Relaxed point defects in Na8Bi7SbO24 (R3)

Each is one defect in a periodic cell, named by the atoms that it adds and removes. Nearby atoms may have rearranged, and its site needn't be the most stable one. Unless it was free, the lattice is the bulk crystal's, which may come from another functional.

O in place of one Sb atom (Bi14Na16O49Sb, charge -1), loosely relaxed in r2SCAN:
80
Lattice="-5.5534 -9.6187 0 -11.1068 0 0 0 -6.4125 -10.6052" pbc="T T T"
Na -13.998 -14.495 -10.219
Na -8.219 -14.501 -10.22
Na -5.55 -9.615 -10.165
Na -11.104 -9.496 -10.216
O -11.978 -14.479 -9.351
O -9.235 -12.746 -9.365
O -12.076 -11.257 -9.314
O -6.152 -14.324 -9.163
O -14.92 -12.667 -9.155
O -9.055 -9.597 -9.153
O -12.287 -7.791 -9.16
O -9.323 -6.749 -9.161
O -6.428 -11.412 -9.073
O -3.553 -9.487 -9.076
O -6.662 -7.965 -9.066
O -3.783 -6.592 -9.147
Bi -8.387 -11.392 -8.221
Bi -13.703 -11.191 -8.217
Bi -5.674 -6.275 -8.212
Bi -11.105 -6.417 -8.104
Bi -5.453 -12.8 -7.794
Bi -8.35 -8.114 -7.791
Bi -2.85 -7.947 -7.79
O -11.114 -12.834 -7.168
O -7.295 -12.605 -6.754
O -10.171 -7.815 -6.756
O -1.674 -6.525 -6.754
O -10.362 -4.907 -6.755
O -15.268 -11.494 -6.721
O -7.872 -9.892 -6.718
O -13.211 -9.64 -6.745
O -4.626 -7.485 -6.715
O -7.268 -6.621 -6.743
O -12.446 -12.555 -6.641
O -10.191 -11.825 -6.643
O -5.129 -4.547 -6.644
Na -11.126 -9.696 -5.76
Na -5.55 -9.616 -5.844
Na -8.258 -4.792 -5.755
Na -2.837 -4.76 -5.763
Na -11.111 -6.413 -4.889
Na -8.267 -11.263 -4.844
Na -13.882 -11.143 -4.84
Na -5.622 -6.446 -4.844
O -6.2 -11.067 -3.868
O -15.089 -9.455 -3.87
O -9.465 -9.485 -3.866
O -12.11 -8.268 -3.866
O -6.489 -8.34 -3.871
O -9.003 -6.347 -3.865
O -3.484 -6.304 -3.866
O -12.215 -4.618 -3.865
O -9.271 -3.447 -3.862
O -11.803 -11.129 -3.833
O -6.676 -4.656 -3.833
O -3.739 -3.45 -3.833
Bi -8.313 -8.057 -2.838
Bi -13.934 -8.016 -2.837
Bi -11.084 -3.167 -2.833
Bi -5.556 -3.207 -2.802
Sb -5.557 -9.62 -2.601
Bi -11.126 -9.595 -2.483
Bi -8.342 -4.832 -2.481
Bi -2.751 -4.806 -2.485
O -7.247 -9.436 -1.57
O -4.555 -8.248 -1.569
O -10.427 -1.553 -1.565
O -12.985 -9.41 -1.511
O -9.957 -8.185 -1.46
O -13.228 -6.526 -1.459
O -7.577 -6.538 -1.514
O -10.145 -4.521 -1.455
O -1.657 -3.299 -1.503
O -4.565 -4.551 -1.445
O -7.215 -3.388 -1.442
O -4.884 -1.675 -1.444
Na -5.53 -6.421 -0.421
Na -8.354 -1.627 -0.414
Na -2.781 -1.578 -0.416
Na -11.112 -6.417 -0.051

O in place of one Sb atom (Bi14Na16O49Sb, charge -3), loosely relaxed in r2SCAN:
80
Lattice="-5.5534 -9.6187 0 -11.1068 0 0 0 -6.4125 -10.6052" pbc="T T T"
Na -11.109 -12.888 -10.601
Na -13.976 -14.498 -10.174
Na -8.264 -14.517 -10.159
Na -11.083 -9.476 -10.211
Na -5.566 -9.566 -10.101
O -12.15 -11.25 -9.534
O -9.212 -12.69 -9.422
O -11.991 -14.482 -9.294
O -14.972 -12.687 -9.165
O -9.04 -9.541 -9.176
O -3.503 -9.541 -9.173
O -12.289 -7.801 -9.172
O -9.367 -6.718 -9.166
O -3.79 -6.653 -9.178
O -6.209 -14.318 -9.142
O -6.474 -11.385 -9.06
O -6.684 -7.866 -9.085
Bi -13.669 -11.215 -8.269
Bi -8.456 -11.347 -8.196
Bi -11.144 -6.422 -8.096
Bi -5.611 -6.211 -8.086
Bi -5.497 -12.778 -7.789
Bi -8.33 -8.064 -7.792
Bi -2.902 -7.995 -7.811
O -11.122 -12.533 -6.976
O -13.19 -9.632 -6.798
O -4.717 -7.917 -6.837
O -10.173 -7.795 -6.759
O -10.389 -4.894 -6.752
O -7.338 -12.578 -6.74
O -15.321 -11.492 -6.734
O -10.215 -11.417 -6.688
O -7.834 -9.835 -6.733
O -7.318 -6.624 -6.691
O -1.688 -6.576 -6.746
O -12.457 -12.25 -6.625
O -4.817 -5.171 -6.563
Na -5.596 -9.748 -5.865
Na -2.81 -4.799 -5.792
Na -8.192 -4.708 -5.833
Na -11.182 -9.566 -5.729
Na -8.334 -11.245 -4.915
Na -13.864 -11.122 -4.923
Na -5.547 -6.518 -4.939
Na -11.096 -6.41 -4.918
O -6.224 -11.063 -3.863
O -6.674 -4.667 -3.854
O -12.202 -4.647 -3.863
O -9.261 -3.435 -3.882
O -11.803 -11.127 -3.815
O -15.071 -9.487 -3.837
O -9.454 -9.482 -3.844
O -12.09 -8.269 -3.831
O -6.472 -8.338 -3.848
O -9.024 -6.358 -3.842
O -3.469 -6.333 -3.838
O -3.723 -3.453 -3.832
Bi -11.08 -3.168 -2.856
Bi -8.297 -8.058 -2.822
Bi -13.928 -8.036 -2.809
Bi -5.545 -3.222 -2.816
Sb -5.554 -9.626 -2.59
Bi -11.109 -9.611 -2.456
Bi -8.335 -4.828 -2.497
Bi -2.742 -4.821 -2.477
O -7.241 -9.448 -1.554
O -10.42 -1.565 -1.57
O -12.97 -9.423 -1.487
O -4.556 -8.261 -1.546
O -7.562 -6.53 -1.516
O -4.572 -4.579 -1.458
O -10.14 -4.515 -1.476
O -7.207 -3.383 -1.454
O -1.659 -3.281 -1.541
O -9.938 -8.199 -1.437
O -13.218 -6.541 -1.443
O -4.863 -1.701 -1.444
Na -5.541 -6.42 -0.374
Na -8.341 -1.618 -0.374
Na -2.775 -1.604 -0.38

O in place of one Sb atom (Bi14Na16O49Sb, charge +2, atomic moments summing to 0.9 μB), loosely relaxed in r2SCAN:
80
Lattice="-5.5534 -9.6187 0 -11.1068 0 0 0 -6.4125 -10.6052" pbc="T T T"
Na -8.191 -14.649 -10.314
Na -14.151 -14.467 -10.296
Na -5.551 -9.726 -10.28
Na -11.195 -9.59 -10.24
O -12.106 -11.441 -9.266
O -3.767 -6.805 -9.275
O -6.235 -14.309 -9.154
O -9.298 -12.91 -9.227
O -14.994 -12.701 -9.161
O -6.813 -8.069 -9.225
O -12.251 -7.818 -9.173
O -9.341 -6.718 -9.159
O -6.539 -11.435 -9.089
O -9.179 -9.623 -9.083
O -3.566 -9.524 -9.111
O -11.117 -14.172 -8.592
O -9.729 -13.877 -8.305
Bi -13.792 -11.207 -8.258
Bi -5.597 -6.693 -8.323
Bi -8.363 -11.256 -8.079
Bi -11.151 -6.382 -8.11
Bi -5.518 -12.808 -7.794
Bi -8.454 -8.056 -7.773
Bi -2.757 -8.042 -7.797
O -11.115 -12.346 -6.927
O -7.204 -6.512 -6.947
O -15.335 -11.492 -6.751
O -13.206 -9.715 -6.762
O -1.719 -6.537 -6.779
O -7.395 -12.57 -6.729
O -7.75 -9.724 -6.703
O -10.21 -7.74 -6.713
O -4.588 -7.609 -6.745
O -10.429 -4.889 -6.745
O -10.194 -11.382 -6.542
O -12.302 -12.23 -6.367
Na -5.511 -9.671 -5.739
Na -8.316 -4.801 -5.712
Na -11.234 -9.522 -5.584
Na -2.694 -4.805 -5.644
Na -13.917 -11.157 -4.797
Na -5.602 -6.538 -4.758
Na -11.112 -6.421 -4.804
Na -8.305 -11.205 -4.74
O -6.213 -11.091 -3.854
O -8.975 -6.38 -3.892
O -3.479 -6.345 -3.861
O -6.679 -4.659 -3.891
O -12.237 -4.639 -3.858
O -9.307 -3.478 -3.878
O -3.78 -3.479 -3.886
O -11.86 -11.107 -3.771
O -15.092 -9.484 -3.816
O -9.509 -9.467 -3.823
O -6.511 -8.375 -3.841
O -12.128 -8.272 -3.783
Bi -8.329 -8.069 -2.809
Bi -13.955 -8.043 -2.782
Bi -11.108 -3.192 -2.824
Bi -5.581 -3.213 -2.821
Sb -5.582 -9.651 -2.57
Bi -8.346 -4.848 -2.519
Bi -2.79 -4.821 -2.497
Bi -11.143 -9.614 -2.412
O -7.273 -9.456 -1.545
O -4.584 -8.28 -1.529
O -7.653 -6.539 -1.469
O -10.14 -4.551 -1.462
O -4.606 -4.577 -1.474
O -7.237 -3.42 -1.462
O -1.672 -3.366 -1.484
O -10.479 -1.592 -1.532
O -12.95 -9.341 -1.353
O -9.973 -8.203 -1.394
O -13.293 -6.523 -1.418
O -4.898 -1.716 -1.419
Na -5.582 -6.444 -0.482
Na -8.415 -1.651 -0.513
Na -2.777 -1.647 -0.49
Na -11.175 -6.361 -0.34

O in place of one Sb atom (Bi14Na16O49Sb, charge +4, atomic moments summing to 0.8 μB), loosely relaxed in r2SCAN:
80
Lattice="-5.5534 -9.6187 0 -11.1068 0 0 0 -6.4125 -10.6052" pbc="T T T"
Na -8.141 -14.625 -10.364
Na -14.142 -14.503 -10.308
Na -5.558 -9.722 -10.329
Na -11.128 -9.538 -10.272
O -9.497 -12.794 -9.368
O -12.11 -11.428 -9.21
O -6.797 -8.103 -9.198
O -9.339 -6.754 -9.151
O -3.727 -6.697 -9.157
O -6.221 -14.332 -9.133
O -14.948 -12.735 -9.1
O -6.471 -11.464 -9.088
O -9.162 -9.647 -9.069
O -3.567 -9.48 -9.098
O -12.262 -7.842 -9.128
O -11.183 -14.21 -8.965
O -9.958 -13.76 -8.54
Bi -5.579 -6.759 -8.285
Bi -13.929 -11.177 -8.196
Bi -8.27 -11.207 -8.093
Bi -11.134 -6.415 -8.09
Bi -5.528 -12.858 -7.758
Bi -8.436 -8.053 -7.75
Bi -2.738 -8.033 -7.73
O -11.226 -12.135 -7.272
O -7.171 -6.469 -6.968
O -7.48 -12.628 -6.788
O -13.189 -9.78 -6.753
O -4.316 -11.488 -6.698
O -10.24 -11.341 -6.747
O -7.701 -9.72 -6.699
O -10.184 -7.757 -6.691
O -4.581 -7.689 -6.71
O -1.68 -6.563 -6.721
O -10.426 -4.919 -6.722
O -12.275 -12.252 -6.5
Na -5.524 -9.666 -5.642
Na -8.349 -4.852 -5.639
Na -2.674 -4.842 -5.566
Na -11.204 -9.526 -5.533
Na -13.924 -11.186 -4.707
Na -8.304 -11.2 -4.658
Na -5.586 -6.525 -4.666
Na -11.102 -6.43 -4.737
O -8.963 -6.376 -3.873
O -6.682 -4.639 -3.896
O -9.318 -3.494 -3.864
O -3.763 -3.48 -3.874
O -11.832 -11.107 -3.787
O -6.215 -11.098 -3.817
O -15.093 -9.493 -3.79
O -9.506 -9.456 -3.821
O -6.502 -8.382 -3.821
O -12.128 -8.27 -3.767
O -3.461 -6.351 -3.847
O -12.23 -4.642 -3.821
Bi -8.32 -8.072 -2.805
Bi -13.955 -8.049 -2.766
Bi -11.103 -3.194 -2.794
Bi -5.569 -3.207 -2.826
Sb -5.578 -9.653 -2.538
Bi -8.331 -4.84 -2.505
Bi -2.796 -4.826 -2.477
Bi -11.135 -9.618 -2.408
O -7.272 -9.455 -1.522
O -4.575 -8.29 -1.5
O -4.606 -4.568 -1.464
O -7.217 -3.414 -1.457
O -10.478 -1.594 -1.497
O -9.958 -8.211 -1.383
O -13.323 -6.524 -1.383
O -7.653 -6.537 -1.45
O -10.111 -4.527 -1.427
O -1.646 -3.426 -1.407
O -4.892 -1.712 -1.411
O -12.933 -9.334 -1.341
Na -11.185 -6.371 -0.592
Na -8.384 -1.644 -0.565
Na -5.56 -6.442 -0.525
Na -2.768 -1.644 -0.512

O in place of one Sb atom (Bi14Na16O49Sb, charge -2, atomic moments summing to 0.9 μB), loosely relaxed in r2SCAN:
80
Lattice="-5.5534 -9.6187 0 -11.1068 0 0 0 -6.4125 -10.6052" pbc="T T T"
Na -13.972 -14.495 -10.186
Na -8.255 -14.514 -10.173
Na -11.095 -9.482 -10.219
Na -5.57 -9.581 -10.136
O -12.17 -11.246 -9.494
O -9.232 -12.715 -9.377
O -11.998 -14.437 -9.248
O -14.954 -12.687 -9.157
O -9.05 -9.565 -9.17
O -12.295 -7.795 -9.172
O -9.356 -6.729 -9.168
O -3.8 -6.63 -9.154
O -6.196 -14.32 -9.145
O -6.454 -11.396 -9.065
O -3.54 -9.52 -9.133
O -6.684 -7.897 -9.085
Bi -13.697 -11.206 -8.253
Bi -8.425 -11.36 -8.205
Bi -11.132 -6.421 -8.101
Bi -5.647 -6.236 -8.126
Bi -5.48 -12.787 -7.791
Bi -8.343 -8.082 -7.798
Bi -2.881 -7.984 -7.807
O -11.133 -12.579 -7.119
O -13.196 -9.646 -6.789
O -10.176 -7.803 -6.761
O -4.675 -7.755 -6.771
O -10.385 -4.9 -6.752
O -7.32 -12.582 -6.743
O -15.3 -11.487 -6.734
O -10.232 -11.53 -6.694
O -7.848 -9.857 -6.732
O -7.302 -6.637 -6.703
O -1.684 -6.565 -6.748
O -12.436 -12.341 -6.638
O -4.867 -5.074 -6.552
Na -5.578 -9.688 -5.861
Na -2.788 -4.79 -5.767
Na -8.22 -4.743 -5.807
Na -11.166 -9.608 -5.738
Na -8.308 -11.247 -4.886
Na -13.859 -11.137 -4.9
Na -5.574 -6.482 -4.889
Na -11.094 -6.417 -4.903
O -6.211 -11.062 -3.872
O -9.453 -9.481 -3.851
O -6.476 -8.336 -3.852
O -3.465 -6.323 -3.852
O -12.203 -4.637 -3.866
O -9.265 -3.443 -3.88
O -11.801 -11.129 -3.82
O -15.07 -9.479 -3.847
O -12.095 -8.276 -3.845
O -9.013 -6.356 -3.848
O -6.676 -4.661 -3.848
O -3.727 -3.451 -3.836
Bi -11.081 -3.165 -2.851
Bi -8.3 -8.058 -2.821
Bi -13.925 -8.03 -2.817
Bi -5.546 -3.218 -2.812
Sb -5.55 -9.624 -2.596
Bi -11.109 -9.608 -2.465
Bi -8.339 -4.829 -2.491
Bi -2.742 -4.814 -2.481
O -7.238 -9.443 -1.559
O -4.551 -8.257 -1.556
O -10.422 -1.563 -1.571
O -12.965 -9.411 -1.487
O -13.216 -6.534 -1.453
O -7.571 -6.53 -1.508
O -4.569 -4.575 -1.459
O -10.142 -4.516 -1.471
O -7.209 -3.385 -1.454
O -1.659 -3.282 -1.534
O -9.943 -8.199 -1.44
O -4.868 -1.696 -1.445
Na -5.531 -6.428 -0.393
Na -8.35 -1.621 -0.397
Na -2.784 -1.592 -0.393
Na -11.114 -6.455 -0.01

Na in place of one O atom (Bi14Na17O47Sb2, charge +1), loosely relaxed in r2SCAN:
80
Lattice="-5.5534 -9.6187 0 -11.1068 0 0 0 -6.4125 -10.6052" pbc="T T T"
Na -5.438 -9.88 -10.249
Na -13.931 -14.363 -10.095
Na -8.233 -14.418 -10.125
Na -11.074 -9.589 -10.143
O -6.148 -14.324 -9.195
O -11.779 -14.23 -9.207
O -9.502 -12.717 -9.169
O -15.009 -12.585 -9.189
O -6.544 -11.5 -9.151
O -3.472 -9.516 -9.159
O -12.218 -7.846 -9.155
O -11.979 -11.434 -9.123
O -8.857 -9.456 -9.084
O -3.804 -6.665 -9.144
O -9.174 -6.717 -8.964
Bi -8.355 -11.296 -8.121
Bi -13.833 -11.2 -8.131
Bi -11.131 -6.399 -8.118
Sb -11.131 -12.855 -7.941
Bi -5.714 -6.462 -7.926
Bi -5.514 -12.815 -7.783
Bi -2.821 -7.964 -7.798
Bi -8.504 -8.094 -7.45
O -12.806 -12.606 -6.887
O -10.069 -11.53 -6.872
O -7.356 -12.632 -6.773
O -13.244 -9.678 -6.763
O -1.695 -6.48 -6.812
O -10.374 -4.911 -6.772
O -5.026 -4.803 -6.82
O -4.39 -11.4 -6.742
O -7.641 -9.825 -6.673
O -10.363 -7.851 -6.674
O -4.514 -7.723 -6.604
O -7.385 -6.728 -6.405
Na -11.196 -9.815 -5.897
Na -2.914 -4.816 -5.771
Na -5.495 -9.625 -5.671
Na -8.306 -4.717 -5.696
Na -8.286 -11.292 -4.877
Na -13.926 -11.209 -4.893
Na -11.152 -6.399 -4.887
Na -5.56 -6.437 -4.761
O -11.765 -11.21 -4.003
O -9.373 -9.401 -4.019
O -12.216 -8.29 -3.989
O -6.269 -11.061 -3.761
O -6.416 -8.295 -3.756
O -3.483 -6.37 -3.81
O -9.04 -6.311 -3.799
O -6.688 -4.655 -3.819
O -12.212 -4.636 -3.826
O -3.736 -3.483 -3.839
O -9.306 -3.42 -3.807
O -15.079 -9.564 -3.727
Bi -11.093 -9.61 -2.806
Bi -13.944 -8.078 -2.766
Bi -8.282 -8.01 -2.824
Bi -11.121 -3.169 -2.778
Bi -5.542 -3.217 -2.816
Sb -5.582 -9.635 -2.494
Bi -2.767 -4.852 -2.486
Bi -8.339 -4.789 -2.454
O -10.033 -8.2 -1.605
O -12.8 -9.423 -1.51
O -7.291 -9.384 -1.5
O -4.588 -4.585 -1.46
O -4.876 -1.59 -1.548
O -4.506 -8.33 -1.436
O -13.228 -6.563 -1.427
O -7.655 -6.5 -1.423
O -10.106 -4.461 -1.378
O -1.661 -3.421 -1.417
O -7.187 -3.328 -1.434
O -10.538 -1.582 -1.44
Na -5.54 -6.496 -0.461
Na -11.114 -6.318 -0.479
Na -8.494 -1.607 -0.496
Na -2.692 -1.612 -0.448
Na -10.966 -9.402 -0.034

Na in place of one O atom (Bi14Na17O47Sb2, charge +3), loosely relaxed in r2SCAN:
80
Lattice="-5.5534 -9.6187 0 -11.1068 0 0 0 -6.4125 -10.6052" pbc="T T T"
Na -13.897 -14.397 -10.264
Na -11.216 -9.682 -10.271
Na -5.512 -9.675 -10.211
Na -8.222 -14.37 -10.114
O -9.052 -9.823 -9.402
O -9.361 -6.689 -9.345
O -3.549 -6.636 -9.195
O -11.88 -14.265 -9.057
O -6.205 -14.33 -9.12
O -14.978 -12.659 -9.144
O -11.992 -11.523 -9.075
O -6.538 -11.509 -9.115
O -3.432 -9.531 -9.106
O -12.14 -7.928 -9.059
O -6.62 -7.709 -9.097
O -9.537 -12.869 -9.008
Bi -8.467 -8.229 -8.292
Bi -5.319 -6.279 -8.277
Bi -8.353 -11.396 -8.097
Bi -13.844 -11.249 -8.097
Bi -11.102 -6.395 -8.097
Sb -11.141 -12.808 -7.785
Bi -5.505 -12.828 -7.764
Bi -2.721 -8.054 -7.745
O -7.688 -9.616 -6.933
O -9.925 -7.762 -6.86
O -12.795 -12.575 -6.765
O -10.043 -11.469 -6.795
O -4.645 -7.658 -6.826
O -10.341 -4.934 -6.758
O -5.029 -4.831 -6.755
O -7.314 -12.575 -6.683
O -4.364 -11.444 -6.705
O -13.221 -9.733 -6.685
O -1.622 -6.596 -6.71
Na -5.479 -9.676 -5.784
Na -11.151 -9.695 -5.715
Na -2.803 -4.803 -5.71
Na -8.405 -4.487 -5.604
Na -8.356 -8.14 -5.313
Na -8.354 -11.315 -4.757
Na -13.867 -11.135 -4.811
Na -11.171 -6.329 -4.74
Na -5.419 -6.335 -4.693
O -15.085 -9.422 -3.869
O -12.051 -8.281 -3.857
O -3.355 -6.312 -3.9
O -12.246 -4.52 -3.89
O -3.795 -3.509 -3.877
O -11.766 -11.124 -3.846
O -6.273 -10.964 -3.85
O -9.36 -9.395 -3.758
O -6.559 -8.217 -3.783
O -8.975 -6.398 -3.784
O -6.726 -4.649 -3.835
O -9.304 -3.375 -3.828
Bi -13.885 -8.012 -2.834
Bi -5.563 -3.214 -2.802
Bi -11.14 -3.087 -2.844
Sb -5.55 -9.547 -2.598
Bi -11.087 -9.614 -2.483
Bi -8.301 -7.996 -2.537
Bi -8.375 -4.766 -2.466
Bi -2.76 -4.79 -2.489
O -4.505 -8.208 -1.571
O -10.492 -1.512 -1.565
O -12.901 -9.329 -1.455
O -13.199 -6.493 -1.462
O -4.582 -4.574 -1.459
O -10.2 -4.501 -1.489
O -1.675 -3.312 -1.469
O -7.155 -9.348 -1.415
O -7.21 -3.355 -1.436
O -4.859 -1.687 -1.442
O -9.99 -8.247 -1.289
O -7.699 -6.404 -1.295
Na -8.412 -1.555 -0.836
Na -5.513 -6.434 -0.455
Na -2.733 -1.544 -0.473
Na -11.111 -6.387 -0.432

Na in place of one O atom (Bi14Na17O47Sb2, charge +2, atomic moments summing to 0.8 μB), loosely relaxed in r2SCAN:
80
Lattice="-5.5534 -9.6187 0 -11.1068 0 0 0 -6.4125 -10.6052" pbc="T T T"
Na -5.433 -9.895 -10.276
Na -8.244 -14.41 -10.164
Na -11.094 -9.6 -10.174
Na -13.951 -14.379 -10.123
O -6.17 -14.32 -9.203
O -15.012 -12.605 -9.19
O -12.007 -11.482 -9.151
O -6.542 -11.509 -9.174
O -3.478 -9.521 -9.153
O -12.245 -7.835 -9.179
O -11.793 -14.293 -9.083
O -9.523 -12.735 -9.144
O -8.866 -9.477 -9.139
O -3.877 -6.676 -9.11
O -9.196 -6.723 -9.011
Bi -8.342 -11.293 -8.148
Bi -13.85 -11.225 -8.13
Bi -11.144 -6.391 -8.138
Sb -11.12 -12.783 -7.895
Bi -5.524 -12.815 -7.79
Bi -2.799 -8.003 -7.798
Bi -5.572 -6.322 -7.775
Bi -8.528 -8.105 -7.531
O -12.795 -12.587 -6.858
O -10.063 -11.426 -6.897
O -7.358 -12.603 -6.775
O -13.23 -9.701 -6.769
O -1.718 -6.49 -6.832
O -10.395 -4.916 -6.782
O -4.396 -11.404 -6.746
O -7.622 -9.788 -6.723
O -10.356 -7.833 -6.698
O -4.928 -4.669 -6.716
O -4.499 -7.727 -6.569
O -7.335 -6.705 -6.545
Na -11.197 -9.77 -5.848
Na -5.515 -9.647 -5.653
Na -2.811 -4.786 -5.694
Na -8.326 -4.706 -5.692
Na -8.303 -11.264 -4.875
Na -13.918 -11.21 -4.876
Na -11.139 -6.414 -4.867
Na -5.554 -6.444 -4.639
O -11.757 -11.212 -3.996
O -9.392 -9.393 -4.01
O -12.215 -8.303 -3.977
O -6.279 -11.066 -3.768
O -6.439 -8.311 -3.762
O -3.462 -6.374 -3.81
O -9.007 -6.323 -3.835
O -12.21 -4.649 -3.826
O -6.687 -4.647 -3.838
O -3.714 -3.474 -3.82
O -9.308 -3.423 -3.822
O -15.086 -9.565 -3.731
Bi -11.098 -9.621 -2.782
Bi -13.947 -8.088 -2.763
Bi -8.298 -8.017 -2.814
Bi -11.123 -3.174 -2.791
Bi -5.532 -3.223 -2.821
Sb -5.591 -9.642 -2.497
Bi -2.758 -4.863 -2.471
Bi -8.335 -4.792 -2.473
O -10.041 -8.216 -1.572
O -12.812 -9.432 -1.496
O -7.297 -9.385 -1.495
O -4.588 -4.603 -1.467
O -4.882 -1.601 -1.528
O -4.517 -8.331 -1.442
O -13.226 -6.58 -1.416
O -7.671 -6.501 -1.427
O -10.101 -4.467 -1.397
O -1.646 -3.44 -1.408
O -7.178 -3.345 -1.446
O -10.553 -1.59 -1.446
Na -8.496 -1.637 -0.567
Na -5.549 -6.5 -0.484
Na -11.103 -6.312 -0.503
Na -2.7 -1.635 -0.502
Na -11.024 -9.435 -0.008

Na in place of one Bi atom (Bi13Na17O48Sb2, charge -4), loosely relaxed in r2SCAN:
80
Lattice="-5.5534 -9.6187 0 -11.1068 0 0 0 -6.4125 -10.6052" pbc="T T T"
Na -11.111 -9.62 -10.105
Na -5.563 -9.551 -10.084
Na -13.779 -14.479 -10.045
Na -8.4 -14.453 -10.049
O -3.637 -6.723 -9.263
O -6.246 -14.348 -9.153
O -14.98 -12.666 -9.156
O -6.553 -11.48 -9.153
O -3.455 -9.605 -9.2
O -6.791 -7.92 -9.248
O -9.345 -6.636 -9.187
O -11.826 -14.093 -9.129
O -9.478 -12.69 -9.097
O -9.101 -9.543 -9.111
O -12.195 -7.938 -9.106
O -11.946 -11.403 -9.034
Bi -13.809 -11.205 -8.114
Bi -8.403 -11.213 -8.096
Bi -11.11 -6.474 -8.113
Na -5.574 -6.359 -8.135
Sb -11.113 -12.911 -7.803
Bi -5.547 -12.824 -7.806
Bi -8.2 -7.943 -7.793
Bi -2.926 -7.938 -7.809
O -12.829 -12.531 -6.767
O -10.087 -11.452 -6.808
O -4.42 -11.403 -6.751
O -13.222 -9.663 -6.77
O -10.114 -7.797 -6.779
O -10.399 -4.887 -6.765
O -7.353 -12.589 -6.747
O -7.679 -9.763 -6.726
O -1.63 -6.552 -6.75
O -4.5 -7.82 -6.573
O -4.931 -4.648 -6.63
O -7.339 -6.637 -6.547
Na -11.116 -9.638 -5.883
Na -5.56 -9.601 -5.812
Na -8.265 -4.777 -5.843
Na -2.861 -4.824 -5.846
Na -5.552 -6.374 -5.181
Na -13.873 -11.2 -4.968
Na -8.343 -11.231 -4.96
Na -11.096 -6.418 -4.97
O -11.802 -11.125 -3.852
O -9.43 -9.464 -3.852
O -6.268 -11.06 -3.806
O -15.054 -9.556 -3.782
O -12.091 -8.261 -3.844
O -6.431 -8.286 -3.806
O -9.054 -6.338 -3.799
O -3.475 -6.332 -3.847
O -6.68 -4.665 -3.847
O -12.193 -4.637 -3.831
O -9.3 -3.425 -3.842
O -3.708 -3.437 -3.826
Bi -13.929 -8.047 -2.819
Bi -8.281 -8.037 -2.815
Bi -11.105 -3.158 -2.799
Bi -5.549 -3.213 -2.832
Sb -5.554 -9.62 -2.563
Bi -11.097 -9.608 -2.49
Bi -8.336 -4.81 -2.489
Bi -2.766 -4.824 -2.488
O -12.932 -9.389 -1.47
O -7.24 -9.423 -1.538
O -4.539 -8.254 -1.539
O -9.953 -8.175 -1.461
O -4.603 -4.591 -1.475
O -7.219 -3.349 -1.474
O -4.83 -1.697 -1.49
O -10.45 -1.564 -1.521
O -13.216 -6.532 -1.445
O -7.619 -6.507 -1.449
O -10.136 -4.517 -1.434
O -1.649 -3.365 -1.441
Na -5.533 -6.465 -0.372
Na -11.112 -6.4 -0.295
Na -8.37 -1.615 -0.328
Na -2.727 -1.569 -0.338

Na in place of one Bi atom (Bi13Na17O48Sb2, charge -3, atomic moments summing to 0.8 μB), loosely relaxed in r2SCAN:
80
Lattice="-5.5534 -9.6187 0 -11.1068 0 0 0 -6.4125 -10.6052" pbc="T T T"
Na -13.799 -14.486 -10.063
Na -8.382 -14.434 -10.072
Na -11.115 -9.625 -10.132
Na -5.565 -9.554 -10.103
O -6.815 -7.938 -9.257
O -3.613 -6.712 -9.269
O -6.241 -14.35 -9.155
O -6.542 -11.484 -9.151
O -3.459 -9.6 -9.205
O -9.348 -6.642 -9.185
O -11.826 -14.072 -9.088
O -14.972 -12.673 -9.143
O -9.491 -12.675 -9.08
O -11.981 -11.442 -9.079
O -9.109 -9.56 -9.104
O -12.19 -7.944 -9.104
Na -5.563 -6.415 -8.167
Bi -13.851 -11.193 -8.105
Bi -8.368 -11.201 -8.09
Bi -11.111 -6.471 -8.112
Sb -11.11 -12.797 -7.801
Bi -5.558 -12.841 -7.801
Bi -8.218 -7.948 -7.791
Bi -2.903 -7.936 -7.815
O -12.824 -12.526 -6.78
O -10.074 -11.439 -6.777
O -13.209 -9.677 -6.778
O -10.112 -7.796 -6.773
O -10.4 -4.889 -6.758
O -7.37 -12.593 -6.745
O -4.433 -11.413 -6.741
O -7.683 -9.756 -6.714
O -1.623 -6.556 -6.744
O -4.952 -4.637 -6.696
O -4.473 -7.81 -6.566
O -7.333 -6.63 -6.559
Na -11.115 -9.625 -5.839
Na -5.559 -9.589 -5.798
Na -8.271 -4.773 -5.83
Na -2.856 -4.841 -5.843
Na -5.559 -6.392 -5.157
Na -13.878 -11.204 -4.95
Na -11.094 -6.417 -4.953
Na -8.328 -11.22 -4.929
O -6.673 -4.663 -3.854
O -11.803 -11.127 -3.849
O -6.262 -11.059 -3.804
O -15.053 -9.554 -3.778
O -9.432 -9.459 -3.838
O -12.092 -8.262 -3.837
O -6.429 -8.292 -3.803
O -9.048 -6.343 -3.801
O -3.477 -6.333 -3.843
O -12.199 -4.637 -3.836
O -9.3 -3.433 -3.839
O -3.722 -3.446 -3.846
Bi -13.926 -8.051 -2.815
Bi -8.271 -8.033 -2.808
Bi -11.111 -3.157 -2.803
Bi -5.551 -3.211 -2.826
Sb -5.554 -9.622 -2.557
Bi -11.102 -9.612 -2.484
Bi -8.331 -4.817 -2.494
Bi -2.767 -4.821 -2.497
O -12.928 -9.383 -1.456
O -7.239 -9.416 -1.531
O -4.531 -8.257 -1.535
O -9.953 -8.179 -1.457
O -4.595 -4.59 -1.48
O -7.223 -3.355 -1.477
O -4.828 -1.699 -1.487
O -10.456 -1.572 -1.518
O -13.214 -6.528 -1.45
O -7.62 -6.502 -1.444
O -10.135 -4.519 -1.444
O -1.657 -3.369 -1.449
Na -5.526 -6.463 -0.379
Na -2.72 -1.568 -0.356
Na -11.093 -6.405 -0.342
Na -8.388 -1.617 -0.347
